Relaxed crystal structures

ReB2 (R-3m), relaxed in optB86b-vdW:
{"group": "R-3m", "cell": {"a": 2.912, "c": 11.254}, "sites": [["B", "6c", 0, 0, 0.1976], ["Re", "3a", 0, 0, 0]]}

Li2H (R-3m), relaxed in optB86b-vdW:
{"group": "R-3m", "cell": {"a": 2.845, "c": 14.92}, "sites": [["Li", "6c", 0, 0, 0.2543], ["H", "3a", 0, 0, 0]]}

Ag2F (R-3m), relaxed in r2SCAN:
{"group": "R-3m", "cell": {"a": 2.984, "c": 17.269}, "sites": [["Ag", "6c", 0, 0, 0.2312], ["F", "3a", 0, 0, 0]]}

LiPd2 (R-3m), relaxed in r2SCAN:
{"group": "R-3m", "cell": {"a": 2.735, "c": 19.685}, "sites": [["Pd", "6c", 0, 0, 0.2268], ["Li", "3a", 0, 0, 0]]}

Li2Pd (R-3m), relaxed in optB86b-vdW:
{"group": "R-3m", "cell": {"a": 2.825, "c": 19.952}, "sites": [["Li", "6c", 0, 0, 0.2327], ["Pd", "3a", 0, 0, 0]]}

WB2 (R-3m), relaxed in optB86b-vdW:
{"group": "R-3m", "cell": {"a": 2.928, "c": 11.605}, "sites": [["B", "6c", 0, 0, 0.1946], ["W", "3a", 0, 0, 0]]}

MoB2 (R-3m), relaxed in optB86b-vdW:
{"group": "R-3m", "cell": {"a": 2.924, "c": 11.604}, "sites": [["B", "6c", 0, 0, 0.1947], ["Mo", "3a", 0, 0, 0]]}

RuB2 (R-3m), relaxed in optB86b-vdW:
{"group": "R-3m", "cell": {"a": 2.895, "c": 11.079}, "sites": [["B", "6c", 0, 0, 0.1972], ["Ru", "3a", 0, 0, 0]]}

LiPt2 (R-3m), relaxed in r2SCAN:
{"group": "R-3m", "cell": {"a": 2.681, "c": 20.846}, "sites": [["Pt", "6c", 0, 0, 0.2308], ["Li", "3a", 0, 0, 0]]}

Cu2F (R-3m), relaxed in optB86b-vdW:
{"group": "R-3m", "cell": {"a": 2.677, "c": 15.787}, "sites": [["Cu", "6c", 0, 0, 0.2277], ["F", "3a", 0, 0, 0]]}
